Relaxed point defects in Ba5B3O9Cl (C2221)

Each is one defect in a periodic cell, named by the atoms that it adds and removes. Nearby atoms may have rearranged, and its site needn't be the most stable one. Unless it was free, the lattice is the bulk crystal's, which may come from another functional.

Cl in place of one B atom (B11Ba20Cl5O36, charge -4), loosely relaxed in r2SCAN:
72
Lattice="-10.4912 0 0 -5.2456 -7.4585 7.9139 -5.2456 7.4585 7.9139" pbc="T T T"
O -3.159 -0.13 1.181
Cl -10.496 -0.657 2.053
O -7.297 0.054 2.731
O -12.001 2.071 3.162
O -3.163 -2.755 3.464
Ba -9.17 1.995 3.653
B -6.643 0.02 3.937
O -6.75 3.027 3.908
B -12.62 3.067 3.867
B -12.447 -3.167 4.022
O -6.755 -3.136 3.957
O -5.246 -0.042 3.96
Ba -13.054 -0.111 4.145
O -3.46 2.919 4.246
Ba -9.098 -1.995 4.36
O -11.734 -2.322 4.859
O -7.321 -0.003 5.145
Ba -10.393 -5.421 5.956
Ba -5.414 -1.946 5.98
Cl -10.499 0.484 6.016
Ba -5.259 2.049 6.045
Ba -10.55 5.458 6.011
Cl -14.162 -4.34 6.203
O -13.76 0.364 6.725
O -9.083 -2.359 6.894
O -14.3 5.593 7.119
Ba -11.94 -2.394 7.51
Ba -6.6 5.457 7.577
B -8.304 -3.206 7.653
B -13.674 4.547 7.748
O -9.01 4.319 7.776
O -14.287 -1.707 7.868
B -14.403 -0.25 7.936
O -5.41 0.093 7.904
O -7.191 2.757 7.859
B -9.119 7.367 7.916
Ba -13.309 -6.732 8.021
O -11.683 -4.795 8.021
O -8.752 -4.449 8.005
O -7.028 -2.794 8.04
Ba -7.978 -0.064 7.969
O -12.302 4.565 7.983
O -10.508 7.371 7.965
B -8.52 3.078 8.134
O -14.415 3.425 8.103
Ba -12.091 1.868 8.256
Ba -6.494 -5.589 8.424
O -9.327 2.17 8.781
O -13.813 0.21 9.242
O -14.811 -4.859 9.301
Ba -15.713 1.932 9.812
Ba -10.509 5.364 9.847
Ba -10.308 -5.426 9.948
Ba -15.61 -2.298 9.897
Cl -10.509 -0.902 9.892
O -7.309 -0.075 10.695
O -11.727 2.162 10.887
Ba -9.093 1.923 11.394
B -12.506 3.07 11.562
O -17.171 3.048 11.654
Ba -13.023 -0.078 11.804
O -15.694 -0.081 11.857
B -17.081 -0.018 11.876
O -13.815 2.747 11.914
O -13.784 -2.808 11.992
O -17.193 -3.224 12.1
B -12.464 -3.206 12.236
Ba -9.028 -1.878 12.457
O -11.631 -2.357 12.933
O -17.718 0.08 13.096
Cl -10.679 0.501 13.752
O -13.75 -0.106 14.588

Cl in place of one B atom (B11Ba20Cl5O36, charge +1, atomic moments summing to 0.8 μB), loosely relaxed in r2SCAN:
72
Lattice="-10.4912 0 0 -5.2456 -7.4585 7.9139 -5.2456 7.4585 7.9139" pbc="T T T"
O -5.202 -0.01 0.034
O -3.397 0.193 1.644
Cl -10.584 -0.704 1.916
O -7.213 -0.055 2.701
O -11.724 2.185 3.114
Ba -9.054 1.894 3.575
B -12.529 3.112 3.739
O -3.392 -2.816 3.93
B -6.579 -0.029 3.934
O -6.76 3.101 3.922
O -5.19 -0.038 3.986
O -3.367 2.817 4.041
O -6.787 -3.105 4.102
Ba -12.973 -0.007 4.121
B -12.555 -3.147 4.197
Ba -9.121 -1.913 4.356
O -11.751 -2.294 4.924
O -7.288 0.019 5.123
Ba -10.519 -5.227 5.86
Ba -5.243 2.028 5.919
Ba -10.501 5.344 5.883
Ba -5.268 -2.076 5.961
Cl -10.473 0.657 5.982
O -13.741 0.021 6.708
O -9.239 -2.295 6.929
O -14.387 5.264 6.905
Ba -6.496 5.302 7.376
Ba -11.915 -1.95 7.481
B -13.666 4.346 7.639
B -8.456 -3.161 7.657
O -12.356 -4.658 7.848
O -14.252 -3.151 7.821
O -7.144 2.736 7.813
O -8.952 4.339 7.78
Ba -13.236 -7.453 7.914
B -14.413 -0.019 7.913
Ba -8.001 -0.026 7.92
O -5.313 -0.029 7.912
Cl -8.854 7.326 7.933
O -8.956 -4.403 8.016
O -7.149 -2.797 8.013
O -14.267 3.153 7.998
O -12.346 4.634 7.989
B -13.676 -4.353 8.189
B -8.457 3.101 8.152
Ba -11.914 1.924 8.336
Ba -6.542 -5.395 8.468
O -14.416 -5.257 8.922
O -9.244 2.239 8.879
O -13.739 -0.04 9.116
Cl -10.481 -0.692 9.844
Ba -10.523 -5.309 9.938
Ba -15.731 -2.081 9.904
Ba -15.762 2.026 9.869
Ba -10.52 5.226 9.96
O -7.297 -0.046 10.707
O -11.741 2.282 10.888
Ba -9.102 1.894 11.458
B -12.555 3.141 11.596
Ba -12.98 0.005 11.719
O -17.279 3.102 11.687
O -13.867 -2.824 11.806
O -15.679 -0.005 11.822
O -13.885 2.819 11.85
B -17.067 0.001 11.888
O -17.246 -3.102 11.952
B -12.54 -3.115 12.123
Ba -9.057 -1.895 12.259
O -11.749 -2.176 12.751
O -17.688 0.037 13.128
Cl -10.569 0.686 13.918
O -13.94 0.102 14.194

Cl in place of one B atom (B11Ba20Cl5O36, charge -1, atomic moments summing to 0.8 μB), loosely relaxed in r2SCAN:
72
Lattice="-10.4912 0 0 -5.2456 -7.4585 7.9139 -5.2456 7.4585 7.9139" pbc="T T T"
O -5.625 -0.008 0.149
Cl -3.63 -0.106 0.767
O -1.945 -0.25 1.331
O -7.441 -0.042 2.867
O -11.726 2.235 2.968
Ba -9.131 2.019 3.558
B -12.503 3.127 3.678
O -3.388 -2.796 3.922
Ba -13 -0.001 3.916
O -5.247 -0.014 3.852
O -6.794 3.125 3.858
B -6.639 -0.002 3.986
O -3.343 2.814 3.964
O -6.767 -3.094 4.22
B -12.555 -3.104 4.273
Ba -9.088 -1.905 4.569
O -11.8 -2.17 4.953
O -7.18 0.041 5.262
Cl -10.509 0.689 5.909
Ba -5.227 2.127 5.884
Ba -10.475 -5.478 6.044
Ba -5.227 -1.964 5.951
Ba -10.503 5.581 6
O -13.783 0.022 6.669
O -14.482 5.047 6.741
O -9.341 -2.118 7.135
Ba -6.664 5.521 7.284
Ba -12 -1.928 7.514
B -13.713 4.216 7.522
O -9.033 4.325 7.716
O -14.382 -3.186 7.843
B -8.528 -3.015 7.786
O -7.145 2.818 7.802
O -12.429 -4.594 7.868
B -14.411 0.05 7.903
Ba -7.963 0.083 7.943
O -14.202 2.977 7.892
O -12.419 4.589 7.892
O -5.305 0.082 7.957
Ba -13.37 7.319 7.952
O -9.022 -4.258 8.127
O -7.197 -2.67 8.05
B -8.463 3.146 8.133
B -13.762 -4.377 8.191
Ba -6.609 -5.366 8.251
Ba -11.87 1.936 8.291
O -14.474 -5.328 8.894
O -9.215 2.279 8.901
O -13.691 -0.019 9.08
Ba -10.676 -5.397 9.841
Cl -10.497 -0.584 9.835
Cl -15.342 5.471 9.753
Ba -15.768 -2.006 9.917
Ba -15.735 2.241 9.908
Ba -10.689 5.231 9.882
O -7.296 0.017 10.646
O -11.777 2.381 10.854
Ba -9.086 1.982 11.461
O -13.851 -2.744 11.701
Ba -12.999 0.062 11.728
B -12.555 3.174 11.677
B -17.091 0.063 11.842
O -15.702 0.089 11.804
O -17.262 3.115 11.898
O -17.193 -3.12 11.982
B -12.525 -3.056 12.008
O -13.85 2.808 12.011
Ba -9.04 -1.921 12.173
O -11.699 -2.123 12.576
O -17.743 0.049 13.06
Cl -10.476 0.697 13.819
O -13.675 0.065 14.182

Ba in place of one O atom (B12Ba21Cl4O35, charge +2), loosely relaxed in r2SCAN:
72
Lattice="-10.4912 0 0 -5.2456 -7.4585 7.9139 -5.2456 7.4585 7.9139" pbc="T T T"
O -5.336 -0.024 0.037
O -3.255 0.003 1.208
Cl -10.436 -0.768 1.952
O -7.272 -0.001 2.839
O -11.744 2.267 2.819
Ba -9.166 1.896 2.862
B -12.482 3.109 3.625
Ba -12.988 -0.046 3.83
O -6.802 3.053 3.828
O -3.381 -2.785 3.999
B -6.592 0.127 4.035
O -5.204 0.051 4.043
O -3.304 2.765 3.963
O -6.749 -3.08 4.183
B -12.541 -3.118 4.275
Ba -9.058 -1.861 4.466
O -11.723 -2.214 4.918
O -7.264 0.301 5.253
Cl -10.655 0.734 5.766
Ba -8.41 2.551 5.917
Ba -10.601 5.522 5.944
Ba -10.528 -5.311 5.958
Ba -5.228 -1.988 5.995
Ba -4.877 2.112 5.981
O -13.699 0.088 6.804
O -14.422 5.108 6.901
O -9.205 -2.049 7.035
Ba -11.875 -1.906 7.509
Ba -6.593 5.609 7.482
B -8.485 -3.017 7.701
B -13.625 4.296 7.682
O -12.385 -4.644 7.883
O -14.205 -3.042 7.855
B -9.19 7.43 7.928
B -13.733 -4.328 7.995
O -9.076 -4.231 7.993
O -15.776 0.046 7.987
B -14.381 0.022 8.01
O -12.305 4.65 7.966
Ba -6.779 -5.493 8.149
O -7.156 -2.756 8.056
O -7.056 2.969 8.072
O -14.141 3.099 8.141
Ba -7.916 -0.066 8.169
O -14.63 -5.32 8.356
Ba -11.885 1.883 8.443
B -8.343 3.405 8.494
O -9.218 2.428 8.882
O -13.727 -0.039 9.221
Ba -10.462 -5.416 9.889
Ba -15.738 -2.082 9.926
Cl -10.505 -0.621 9.925
Ba -15.692 2.123 9.994
Ba -10.541 5.348 9.992
O -7.287 -0.026 10.713
O -11.785 2.281 10.982
Ba -9.13 1.984 11.513
B -12.544 3.165 11.718
O -13.906 -2.925 11.892
B -17.089 0.005 11.904
O -15.7 0.009 11.895
Ba -13.012 0.033 11.888
O -17.285 3.095 11.85
O -17.186 -3.157 11.988
B -12.527 -3.14 12.052
O -13.863 2.847 12.05
Ba -9.067 -1.97 12.25
O -11.765 -2.265 12.762
O -17.742 -0.017 13.122
Cl -10.522 0.551 13.775
O -13.785 -0.025 14.619
Ba -18.489 -0.063 15.706

Ba in place of one O atom (B12Ba21Cl4O35, charge -2), loosely relaxed in r2SCAN:
72
Lattice="-10.4912 0 0 -5.2456 -7.4585 7.9139 -5.2456 7.4585 7.9139" pbc="T T T"
B -3.909 -0.023 0.032
O -3.282 0.032 1.263
Cl -10.513 -0.669 1.861
O -7.21 -0.014 2.761
O -11.779 2.31 3.012
Ba -9.044 1.97 3.629
B -12.572 3.093 3.836
O -3.366 -2.81 3.888
Ba -13.003 0.008 3.912
O -6.642 3.076 3.88
B -6.557 0.026 3.98
O -5.167 -0.024 4.011
B -12.522 -3.139 4.115
O -6.741 -3.067 4.063
Ba -9.013 -1.846 4.243
O -3.355 2.666 4.192
O -11.665 -2.192 4.639
B -7.289 4.038 4.788
O -7.247 0.066 5.178
Ba -10.541 -5.417 5.911
Cl -10.549 0.668 5.921
Ba -5.212 -2.057 5.951
Ba -5.311 2.071 5.98
Ba -10.326 5.234 5.972
O -9.09 -2.245 6.782
O -13.672 -0.065 6.837
O -14.456 5.213 6.899
Ba -11.667 -2.005 7.168
Ba -6.647 5.383 7.346
B -8.366 -3.22 7.445
O -12.44 -4.72 7.626
O -8.929 -4.447 7.738
O -7.018 -2.985 7.714
B -13.729 4.34 7.671
O -14.159 -3.062 7.828
O -5.322 -0.075 7.927
Ba -8.031 0.014 7.894
O -10.544 7.411 7.896
B -14.413 -0.057 8.005
B -13.711 -4.352 8.063
O -14.303 3.141 8.059
O -8.943 4.407 8.112
O -12.42 4.649 8.055
Ba -6.641 -5.595 8.343
Ba -11.997 1.923 8.349
O -7.123 2.8 8.267
B -8.469 3.133 8.363
O -9.359 2.174 8.798
O -14.447 -5.196 8.858
O -13.822 0.037 9.251
Cl -10.57 -0.395 9.83
Ba -10.363 -5.382 9.914
Ba -16.245 -2.153 9.943
Ba -15.739 2.012 9.938
Ba -10.539 5.403 9.928
Ba -12.705 -2.519 10.125
O -7.304 -0.013 10.7
O -11.804 2.263 10.94
Ba -9.14 1.946 11.409
B -12.561 3.191 11.609
O -17.291 3.051 11.79
B -17.155 0.009 11.937
O -13.906 2.922 11.885
O -15.763 -0.023 11.961
Ba -13.101 0.197 12.07
O -17.326 -3.159 12.215
Ba -9.187 -1.927 12.217
O -11.86 -2.125 12.622
O -17.864 0.07 13.107
Cl -10.483 0.682 13.839
O -13.695 -0.037 14.674
Ba -18.466 -0.025 15.793

Ba in place of one O atom (B12Ba21Cl4O35, charge +1, atomic moments summing to 0.4 μB), relaxed in r2SCAN:
72
Lattice="-10.4912 0 0 -5.2456 -7.4585 7.9139 -5.2456 7.4585 7.9139" pbc="T T T"
O -5.327 -0.03 0.039
O -3.249 0.016 1.216
Cl -10.443 -0.741 1.982
O -7.269 0.007 2.817
O -11.789 2.256 2.87
Ba -9.203 1.884 3.049
B -12.539 3.15 3.609
O -6.817 3.063 3.808
Ba -12.985 -0.033 3.894
O -3.372 -2.801 4.039
O -5.201 0.042 4.019
B -6.596 0.113 4.022
O -3.357 2.808 3.969
O -6.712 -3.127 4.154
B -12.525 -3.134 4.285
Ba -9.038 -1.904 4.446
O -11.7 -2.225 4.908
O -7.261 0.255 5.238
Cl -10.532 0.548 5.834
Ba -10.631 5.491 5.932
Ba -10.511 -5.35 5.955
Ba -5.227 -1.997 5.97
Ba -4.97 2.119 5.975
Ba -8.494 2.688 6.042
O -13.711 0.064 6.754
O -14.427 5.15 6.92
O -9.202 -2.11 7.022
Ba -11.877 -1.932 7.489
Ba -6.595 5.628 7.517
B -8.472 -3.058 7.695
B -13.639 4.323 7.696
O -14.215 -3.071 7.815
O -12.384 -4.657 7.853
B -9.181 7.434 7.932
B -13.726 -4.341 8.034
O -9.052 -4.271 8.011
O -7.142 -2.781 8.033
B -14.377 0.011 7.969
O -5.283 0.036 7.966
O -12.334 4.694 8.022
Ba -7.916 -0.074 8.104
O -14.147 3.106 8.107
Ba -6.759 -5.51 8.202
O -7.014 3.01 8.188
Ba -11.866 1.912 8.35
O -14.594 -5.308 8.51
B -8.285 3.48 8.592
O -9.236 2.503 8.838
O -13.711 -0.05 9.172
Ba -10.476 -5.429 9.891
Ba -15.728 -2.077 9.895
Cl -10.498 -0.622 9.899
Ba -15.677 2.114 9.984
Ba -10.499 5.356 9.967
O -7.287 0.007 10.68
O -11.794 2.238 10.929
Ba -9.128 2 11.463
B -12.524 3.126 11.687
O -13.888 -2.856 11.804
O -17.271 -3.072 11.865
B -17.096 0.009 11.877
O -15.704 -0.002 11.869
Ba -13.018 0.004 11.874
O -17.273 3.079 11.858
B -12.536 -3.136 12.036
O -13.841 2.818 12.045
Ba -9.102 -1.934 12.266
O -11.781 -2.289 12.804
O -17.749 -0.015 13.097
Cl -10.517 0.615 13.783
O -13.775 -0.008 14.623
Ba -18.472 -0.043 15.75

Ba in place of one O atom (B12Ba21Cl4O35, charge -1, atomic moments summing to 0.4 μB), relaxed in r2SCAN:
72
Lattice="-10.4912 0 0 -5.2456 -7.4585 7.9139 -5.2456 7.4585 7.9139" pbc="T T T"
O -3.273 0.04 1.24
Cl -10.488 -0.654 1.873
O -7.224 -0.017 2.767
O -11.789 2.301 2.973
Ba -9.083 1.953 3.6
B -12.558 3.102 3.798
O -3.383 -2.81 3.91
Ba -13.008 0.019 3.867
O -6.701 3.047 3.898
B -6.568 0.023 3.982
O -5.176 -0.015 4.01
B -12.534 -3.133 4.109
O -6.736 -3.128 4.069
Ba -9.019 -1.878 4.246
O -3.343 2.696 4.176
O -11.667 -2.175 4.598
B -7.297 4.039 4.807
O -7.252 0.037 5.185
Ba -10.537 -5.407 5.937
Ba -5.244 -2.053 5.945
Cl -10.566 0.71 5.897
Ba -5.277 2.074 5.996
Ba -10.351 5.238 5.985
O -9.17 -2.246 6.808
O -13.71 -0.024 6.798
O -14.45 5.209 6.912
Ba -11.755 -1.915 7.083
Ba -6.647 5.396 7.379
B -8.419 -3.188 7.489
B -13.723 4.337 7.686
O -12.363 -4.62 7.798
O -8.945 -4.424 7.804
O -14.173 -3.05 7.806
O -7.088 -2.894 7.792
Ba -8.026 0.057 7.847
O -5.328 -0.038 7.936
O -10.547 7.416 7.894
B -9.157 7.44 7.929
B -14.423 -0.073 7.984
B -13.696 -4.32 8.092
O -14.298 3.141 8.085
O -8.939 4.424 8.118
O -12.411 4.641 8.058
Ba -6.64 -5.569 8.321
O -7.126 2.806 8.264
Ba -11.991 1.914 8.354
B -8.471 3.148 8.365
O -14.454 -5.19 8.829
O -9.369 2.193 8.795
O -13.802 -0.102 9.221
Cl -10.506 -0.441 9.769
Ba -10.365 -5.427 9.914
Ba -16.151 -2.09 9.914
Ba -15.748 2.019 9.948
Ba -10.538 5.401 9.93
Ba -12.554 -2.601 10.089
O -7.308 -0.032 10.71
O -11.826 2.2 10.942
Ba -9.137 1.944 11.398
B -12.564 3.126 11.635
O -17.298 3.056 11.802
B -17.148 0.009 11.943
O -15.756 -0.027 11.952
Ba -13.1 0.104 12.039
O -13.896 2.854 11.96
O -17.298 -3.14 12.134
Ba -9.148 -1.927 12.246
O -11.801 -2.176 12.639
O -17.844 0.088 13.122
Cl -10.487 0.686 13.825
O -13.707 -0.032 14.65
Ba -18.468 -0.019 15.795

Ba in place of one O atom (B12Ba21Cl4O35, charge -3, atomic moments summing to 1.2 μB), loosely relaxed in r2SCAN:
72
Lattice="-10.4912 0 0 -5.2456 -7.4585 7.9139 -5.2456 7.4585 7.9139" pbc="T T T"
B -3.932 -0.009 0.064
O -3.338 0.045 1.309
Cl -10.527 -0.711 1.894
O -7.214 -0.009 2.765
O -11.804 2.282 3.007
Ba -9.077 1.984 3.496
O -3.371 -2.822 3.883
Ba -13.003 0.011 3.921
B -12.58 3.059 3.858
O -6.63 3.141 3.888
B -6.553 0.026 3.98
O -5.165 -0.028 3.998
B -12.528 -3.147 4.128
O -6.74 -3.025 4.056
O -3.361 2.631 4.227
Ba -9.037 -1.793 4.294
O -11.685 -2.21 4.682
B -7.121 4.088 4.859
O -7.224 0.057 5.191
Ba -10.578 -5.426 5.915
Cl -10.524 0.682 5.905
Ba -5.172 -2.067 5.969
Ba -5.312 2.051 5.995
Ba -10.352 5.268 5.981
O -9.114 -2.195 6.846
O -13.667 -0.104 6.84
O -14.433 5.208 6.903
Ba -11.717 -2.025 7.23
Ba -6.632 5.395 7.322
B -8.381 -3.213 7.427
O -12.47 -4.804 7.593
O -7.007 -3.054 7.586
O -8.99 -4.416 7.731
B -13.718 4.326 7.674
O -14.161 -3.112 7.847
Ba -7.995 0.028 7.902
O -10.562 7.406 7.891
B -14.4 -0.055 8.015
O -5.304 -0.101 7.951
O -14.288 3.12 8.041
B -13.733 -4.417 8.066
O -8.935 4.417 8.099
O -12.417 4.631 8.086
Ba -6.705 -5.629 8.339
Ba -11.962 1.908 8.324
O -7.113 2.811 8.27
B -8.457 3.147 8.363
O -14.555 -5.339 8.679
O -9.346 2.187 8.801
O -13.792 0.121 9.245
Cl -10.488 -0.475 9.752
Ba -10.426 -5.276 9.89
Ba -16.321 -2.268 9.893
Ba -15.732 2.009 9.926
Ba -10.531 5.416 9.915
Ba -12.865 -2.366 10.246
O -7.27 0.026 10.692
O -11.779 2.306 10.932
Ba -9.114 1.926 11.391
B -12.551 3.231 11.594
O -17.291 3.049 11.781
B -17.129 0.015 11.927
O -13.894 2.961 11.867
O -15.741 0.005 11.972
Ba -13.092 0.24 12.131
Ba -9.146 -1.952 12.205
O -17.302 -3.234 12.296
O -11.753 -2.049 12.597
O -17.848 0.037 13.096
Cl -10.478 0.713 13.818
O -13.685 0.003 14.725
Ba -18.481 -0.043 15.78

Ba in place of one Cl atom (B12Ba21Cl3O36, charge +1), loosely relaxed in r2SCAN:
72
Lattice="-10.4912 0 0 -5.2456 -7.4585 7.9139 -5.2456 7.4585 7.9139" pbc="T T T"
O -5.275 -0.053 0.071
O -3.209 -0.191 1.282
O -7.264 -0.056 2.8
O -11.758 2.157 3.043
Ba -9.111 1.902 3.509
B -12.496 3.104 3.716
O -6.775 3.065 3.852
B -6.589 0.013 4.011
O -5.195 0.005 4.002
O -3.335 2.829 4.056
O -6.798 -3.062 4.152
O -3.414 -2.884 4.164
Ba -13.035 0.166 4.211
Ba -9.091 -1.862 4.412
B -12.576 -3.172 4.493
O -11.774 -2.182 4.989
O -7.253 0.075 5.218
Ba -10.481 5.431 5.932
Ba -10.417 -5.376 6.019
Ba -5.284 -2.071 6.014
Cl -10.451 0.685 5.953
Ba -5.246 2.149 5.95
O -14.417 5.14 6.721
O -13.682 0.068 6.758
Ba -6.517 5.64 6.896
O -9.205 -2.245 7
Ba -11.841 -1.946 7.578
B -13.693 4.314 7.553
B -8.434 -3.125 7.732
O -8.861 4.499 7.833
O -12.352 -4.667 7.888
O -14.191 -3.098 7.852
B -14.379 0.036 7.945
Ba -7.956 0.007 7.899
O -5.276 0.044 7.927
O -12.388 4.672 7.915
O -7.015 3.001 8.029
O -14.226 3.111 7.975
B -9.129 7.377 7.978
O -8.97 -4.345 8.116
O -7.118 -2.793 8.064
B -8.4 3.227 8.143
B -13.68 -4.342 8.184
Ba -11.888 1.954 8.295
Ba -6.644 -5.586 8.39
O -9.221 2.29 8.698
O -14.484 -5.247 8.846
O -13.725 0.015 9.164
Cl -10.436 -0.514 9.808
Ba -10.496 -5.453 9.911
Ba -15.708 -2.105 9.896
Ba -15.616 2.006 9.941
Ba -7.134 5.096 9.897
Ba -10.753 5.344 9.928
O -7.187 0.032 10.668
O -11.752 2.372 10.851
Ba -9.081 1.944 11.341
B -12.546 3.181 11.64
O -13.836 -2.793 11.782
Ba -12.966 0.082 11.758
B -12.494 -3.111 11.945
B -17.021 0.038 11.891
O -15.627 0.022 11.9
O -17.244 3.132 11.89
O -17.161 -3.144 11.95
O -13.847 2.803 11.962
Ba -8.961 -1.887 12.098
O -11.605 -2.133 12.358
O -17.7 0.03 13.09
Cl -10.483 0.813 13.767
O -13.704 0.05 14.689
Ba -18.538 -0.019 15.79

Ba in place of one Cl atom (B12Ba21Cl3O36, charge +3), loosely relaxed in r2SCAN:
72
Lattice="-10.4912 0 0 -5.2456 -7.4585 7.9139 -5.2456 7.4585 7.9139" pbc="T T T"
O -5.027 -0.041 0.244
O -2.722 -0.119 1.04
Ba -10.508 -0.288 1.985
O -7.776 -0.122 2.915
O -11.766 1.952 2.868
O -11.574 -1.977 3.523
B -12.43 2.944 3.588
O -5.476 -0.04 3.725
Ba -9.166 2.275 3.815
O -6.733 3.109 3.848
B -12.45 -3.011 3.853
O -3.288 2.783 3.911
O -3.324 -2.744 3.984
B -6.857 -0.044 3.956
Ba -2.825 0.022 4.018
O -6.713 -3.161 4.139
Ba -9.059 -2.073 4.583
O -7.29 0 5.273
Cl -10.671 0.488 5.816
Ba -5.344 2.019 5.925
Ba -10.43 5.443 5.913
Ba -10.409 -5.439 5.957
Ba -5.324 -2.015 5.965
O -13.89 -0.074 6.638
O -9.524 -2.244 7.057
Ba -6.706 5.378 7.295
Ba -12.112 -2.008 7.595
B -8.63 -3.067 7.699
O -9.041 4.296 7.74
O -7.194 2.748 7.82
O -14.296 3.172 7.837
O -14.51 -3.374 7.909
O -7.312 -2.646 7.927
B -14.467 0.003 7.9
O -12.429 4.711 7.891
B -8.893 7.413 7.919
O -12.464 -4.673 7.972
O -9.016 -4.349 8.03
Ba -8.089 0.025 7.952
O -5.358 0.07 7.99
B -13.795 4.446 8.021
Ba -6.592 -5.173 8.065
Ba -11.911 1.955 8.249
B -8.5 3.097 8.172
B -13.813 -4.515 8.291
O -14.67 5.483 8.346
O -14.478 -5.507 9.008
O -13.699 -0.061 9.044
O -9.263 2.272 8.964
Ba -10.495 -5.346 9.892
Ba -15.746 -1.953 9.899
Cl -10.498 -0.78 9.896
Ba -15.75 2.165 9.899
Ba -10.496 5.196 9.896
O -7.301 -0.061 10.751
O -11.734 2.269 10.836
Ba -9.081 1.959 11.546
B -12.499 3.098 11.623
Ba -12.914 0.023 11.842
O -15.64 0.07 11.801
O -16.98 -3.374 11.882
O -13.686 -2.648 11.859
B -17.022 0.003 11.893
O -13.806 2.75 11.973
O -17.195 3.174 11.958
B -12.368 -3.067 12.09
Ba -8.879 -2.007 12.201
O -11.475 -2.241 12.731
O -17.598 -0.072 13.157
Cl -10.328 0.483 13.983
O -13.713 -0.006 14.514
Ba -18.155 0.025 15.771

Ba in place of one Cl atom (B12Ba21Cl3O36, charge -1, atomic moments summing to 0.9 μB), loosely relaxed in r2SCAN:
72
Lattice="-10.4912 0 0 -5.2456 -7.4585 7.9139 -5.2456 7.4585 7.9139" pbc="T T T"
Ba -8.097 0.057 0.061
O -3.374 0.045 1.204
O -7.137 0.043 2.766
O -11.775 2.356 3.017
Ba -9.121 1.841 3.503
B -12.581 3.225 3.711
O -6.795 3.09 3.842
Ba -12.91 0.066 3.92
O -5.096 0.021 3.985
B -6.484 0.053 3.977
O -3.403 2.879 4.033
O -6.648 -3.165 4.115
O -3.375 -2.844 4.098
B -12.514 -3.131 4.22
Ba -8.886 -1.863 4.606
O -11.632 -2.209 4.764
O -7.145 0.086 5.199
Ba -10.492 -5.334 5.933
Ba -5.259 2.133 5.946
Ba -10.556 5.432 5.931
Ba -5.196 -2.034 5.951
Cl -10.437 0.696 5.998
O -13.675 0.061 6.713
O -9.237 -2.187 7.132
O -14.618 5.245 7.116
Ba -6.884 5.606 7.228
Ba -11.871 -1.877 7.422
B -8.428 -3.13 7.738
O -7.198 2.785 7.733
B -13.732 4.326 7.659
O -12.351 -4.587 7.85
O -14.169 -3.002 7.809
O -9.107 4.293 7.766
O -12.379 4.613 7.772
O -10.662 -7.439 7.898
B -9.273 -7.405 7.907
B -14.359 -0.003 7.907
O -5.264 -0.026 7.894
O -8.96 -4.366 8.038
O -7.098 -2.809 8
Ba -7.963 0.019 7.982
O -14.252 3.109 8.08
B -8.494 3.105 8.132
B -13.663 -4.237 8.171
Ba -11.888 1.977 8.342
Ba -6.636 -5.619 8.384
O -14.471 -5.099 8.871
O -9.214 2.217 8.906
O -13.714 -0.019 9.13
Ba -10.501 -5.372 9.898
Ba -15.742 -2.199 9.893
Cl -10.493 -0.68 9.893
Ba -15.738 1.826 9.9
Ba -15.751 5.108 9.906
Ba -10.499 5.378 9.897
O -7.278 -0.02 10.661
O -11.782 2.22 10.881
Ba -9.107 1.975 11.448
O -17.235 3.113 11.714
B -12.502 3.103 11.663
O -13.896 -2.804 11.783
Ba -13.031 0.019 11.806
B -17.125 -0.003 11.884
O -15.729 -0.028 11.899
B -12.567 -3.128 12.045
O -17.317 -2.998 11.979
O -13.794 2.775 12.07
Ba -9.129 -1.872 12.373
O -11.752 -2.185 12.642
O -17.81 0.065 13.078
Cl -10.553 0.705 13.794
O -13.859 0.09 14.598

Ba in place of one Cl atom (B12Ba21Cl3O36, charge -3), relaxed in r2SCAN:
72
Lattice="-10.4912 0 0 -5.2456 -7.4585 7.9139 -5.2456 7.4585 7.9139" pbc="T T T"
Ba -8.162 -0.007 0.163
O -3.403 0.079 1.225
O -7.144 0.092 2.796
O -11.795 2.328 3.03
Ba -9.122 1.89 3.586
B -12.604 3.234 3.669
O -6.789 3.145 3.76
Ba -12.897 0.019 3.888
B -6.471 0.035 3.992
O -5.084 -0.016 3.98
O -3.429 2.914 4.005
O -6.511 -3.244 4.236
B -12.444 -3.166 4.378
O -3.315 -2.925 4.368
Ba -8.85 -1.923 4.534
O -11.561 -2.186 4.807
O -7.12 0.021 5.214
Ba -5.349 2.152 5.942
Ba -10.587 5.473 5.86
Ba -10.468 -5.365 6.023
Ba -5.16 -2.013 6.019
Cl -10.472 0.607 5.98
O -13.673 0.039 6.699
O -7.748 2.687 6.981
O -9.179 -2.174 7.122
O -14.742 5.239 7.143
Ba -6.967 5.499 7.327
Ba -11.832 -1.867 7.443
O -12.45 4.576 7.469
B -13.804 4.298 7.555
B -8.39 -3.106 7.762
B -8.754 3.056 7.844
O -9.348 4.307 7.767
B -9.3 -7.429 7.936
O -12.321 -4.57 7.921
O -14.136 -2.99 7.905
B -14.333 0.045 7.908
O -15.727 0.085 7.937
Ba -7.924 0.081 7.938
O -14.256 3.033 7.894
O -10.692 7.441 7.923
O -7.058 -2.796 8.036
O -8.931 -4.333 8.093
B -13.637 -4.235 8.242
Ba -11.894 2.028 8.265
Ba -6.609 -5.626 8.384
O -9.277 2.17 8.776
O -14.447 -5.114 8.918
O -13.645 -0.005 9.11
Ba -10.486 -5.388 9.914
Ba -15.734 -2.087 9.891
Cl -10.446 -0.704 9.923
Ba -15.831 5.154 9.915
Ba -10.614 5.339 9.909
Ba -15.414 1.994 10.077
O -7.221 0.066 10.626
O -11.782 2.225 10.85
Ba -9.021 2.049 11.346
O -13.886 -2.756 11.762
Ba -12.976 0.018 11.837
B -12.409 3.059 11.763
O -17.336 -2.972 11.871
O -15.694 0.002 11.899
B -17.093 0.053 11.855
O -17.159 3.067 11.919
B -12.563 -3.098 12.037
O -13.623 2.675 12.333
Ba -9.123 -1.858 12.44
O -11.758 -2.19 12.699
O -17.791 0.072 13.046
Cl -10.502 0.746 13.764
O -13.883 0.052 14.629
